Relaxed surfaces of Bi2SeS2 (Pnma)

Miller indices refer to the conventional cell with roughly a = 11.6 Å, b = 4.0 Å, c = 11.3 Å. A slab's termination, or an adsorbate's site, needn't be the most stable one. Unless it was free, the lattice is the bulk crystal's, which may come from another functional.

A (301) slab (24 Bi, 24 S and 12 Se atoms), relaxed in r2SCAN+rVV10 with the first 28 atoms held:
60
Lattice="4.0285 0 0 0 35.7562 0 0 0 27.9672" pbc="T T F"
Bi 1.007 10.132 11.641
S 1.007 21.851 11.887
Bi 3.021 23.713 11.87
Bi 3.021 6.543 12.116
Bi 1.007 17.654 12.155
Bi 1.007 0.485 12.401
S 3.021 2.346 12.385
Bi 3.021 14.065 12.63
Bi 1.007 31.826 12.967
S 3.021 34.126 12.969
S 1.007 7.993 13.284
Se 3.021 11.015 13.346
Se 3.021 30.077 13.757
S 3.021 18.961 13.913
S 1.007 15.87 14.055
Se 1.007 4.755 14.21
Se 1.007 23.817 14.621
S 3.021 26.839 14.683
S 1.007 0.706 14.998
Bi 3.021 3.006 15
Bi 1.007 20.767 15.337
S 1.007 32.485 15.583
Bi 3.021 34.347 15.566
Bi 3.021 17.177 15.812
Bi 1.007 28.289 15.851
Bi 1.007 11.119 16.097
S 3.021 12.98 16.08
Bi 3.021 24.699 16.326
S 3.021 4.938 7.481
Bi 1.007 6.434 8.519
S 3.021 27.498 8.634
Bi 1.007 25.676 8.852
Se 1.007 1.151 9.2
S 3.021 23.551 9.286
Bi 1.007 21.149 9.386
Bi 3.021 3.019 9.551
Se 3.021 19.345 9.709
S 3.021 8.123 10.076
Se 1.007 30.113 10.404
S 1.007 5.003 10.625
Se 1.007 13.132 10.936
S 3.021 16.191 11.036
Bi 3.021 28.372 11.166
S 1.007 25.869 11.384
S 3.021 8.962 16.583
Bi 1.007 6.46 16.801
S 1.007 18.641 16.931
Se 3.021 21.7 17.031
S 3.021 29.828 17.342
Se 3.021 4.719 17.563
S 1.007 26.709 17.891
Se 1.007 15.486 18.259
Bi 1.007 31.812 18.416
Bi 3.021 13.683 18.581
S 1.007 11.28 18.681
Se 3.021 33.681 18.767
Bi 3.021 9.156 19.115
S 1.007 7.334 19.333
Bi 3.021 28.397 19.448
S 1.007 29.894 20.486
